Relaxed crystal structures

Cu3SbS3 (P21/c), relaxed in r2SCAN:
{"group": "P2_1/c", "cell": {"a": 7.771, "b": 10.202, "c": 13.441, "beta": 90.21}, "sites": [["Cu", "4e", 0.0541, 0.0477, 0.14], ["Cu", "4e", 0.1556, 0.5933, 0.7979], ["Cu", "4e", 0.2243, 0.1029, 0.575], ["Cu", "4e", 0.3046, 0.6064, 0.3273], ["Cu", "4e", 0.3388, 0.1038, 0.0474], ["Cu", "4e", 0.4376, 0.5339, 0.9006], ["Sb", "4e", 0.2138, 0.7466, 0.0546], ["Sb", "4e", 0.2867, 0.2425, 0.8028], ["S", "4e", 0.0568, 0.2365, 0.6713], ["S", "4e", 0.1807, 0.0741, 0.41], ["S", "4e", 0.1832, 0.0644, 0.9098], ["S", "4e", 0.3097, 0.5669, 0.6584], ["S", "4e", 0.3294, 0.5709, 0.1634], ["S", "4e", 0.4477, 0.7529, 0.9264]]}

Ga3AsS3 (R3m), relaxed in r2SCAN:
{"group": "R3m", "cell": {"a": 7.601, "c": 9.079}, "sites": [["Ga", "9b", 0.1605, 0.8395, 0.3333], ["As", "3a", 0, 0, 0.2079], ["S", "9b", 0.8346, 0.1654, 0.9243]]}

Ga3AsS3 (Pmn21), relaxed in r2SCAN:
{"group": "Pmn2_1", "cell": {"a": 3.791, "b": 15.145, "c": 5.503}, "sites": [["Ga", "2a", 0, 0.0644, 0], ["Ga", "2a", 0, 0.2997, 0.0046], ["Ga", "2a", 0, 0.5675, 0.9788], ["As", "2a", 0, 0.431, 0.7454], ["S", "2a", 0, 0.1825, 0.7659], ["S", "2a", 0, 0.6967, 0.7583], ["S", "2a", 0, 0.94, 0.7527]]}

Au3SbS3 (R3c), relaxed in r2SCAN:
{"group": "R3c", "cell": {"a": 10.95, "c": 9.27}, "sites": [["Au", "18b", 0.2183, 0.281, 0.195], ["Sb", "6a", 0, 0, 0.0097], ["S", "18b", 0.2222, 0.1231, 0.3594]]}

Au3AsS3 (R3c), relaxed in r2SCAN:
{"group": "R3c", "cell": {"a": 10.878, "c": 9.101}, "sites": [["Au", "18b", 0.2182, 0.2913, 0.195], ["As", "6a", 0, 0, 0.9836], ["S", "18b", 0.2104, 0.1205, 0.3531]]}

Ag3AsS3 (R3c), relaxed in r2SCAN:
{"group": "R3c", "cell": {"a": 10.732, "c": 9.14}, "sites": [["Ag", "18b", 0.2534, 0.2959, 0.23], ["As", "6a", 0, 0, 0.0136], ["S", "18b", 0.2155, 0.0996, 0.394]]}

Ag3SbS3 (P212121), relaxed in r2SCAN:
{"group": "P2_12_12_1", "cell": {"a": 8.625, "b": 10.709, "c": 7.198}, "sites": [["Ag", "4a", 0.0626, 0.0142, 0.5265], ["Ag", "4a", 0.3159, 0.1306, 0.329], ["Ag", "4a", 0.1691, 0.3811, 0.3646], ["Sb", "4a", 0.265, 0.2479, 0.8414], ["S", "4a", 0.0552, 0.2466, 0.6045], ["S", "4a", 0.1634, 0.0792, 0.0385], ["S", "4a", 0.1977, 0.4291, 0.0329]]}

Ag3BS3 (R3c), relaxed in r2SCAN:
{"group": "R3c", "cell": {"a": 10.698, "c": 8.393}, "sites": [["Ag", "18b", 0.2955, 0.3639, 0.228], ["B", "6a", 0, 0, 0.8193], ["S", "18b", 0.1965, 0.1031, 0.3134]]}

Ag3SbS3 (P21/c), relaxed in r2SCAN:
{"group": "P2_1/c", "cell": {"a": 6.91, "b": 16.016, "c": 6.277, "beta": 116.39}, "sites": [["Ag", "4e", 0.0173, 0.2427, 0.3043], ["Ag", "4e", 0.0952, 0.5999, 0.5345], ["Ag", "4e", 0.4249, 0.1889, 0.2026], ["Sb", "4e", 0.3018, 0.0526, 0.673], ["S", "4e", 0.0366, 0.6359, 0.9484], ["S", "4e", 0.2756, 0.0557, 0.2655], ["S", "4e", 0.4513, 0.6687, 0.635]]}
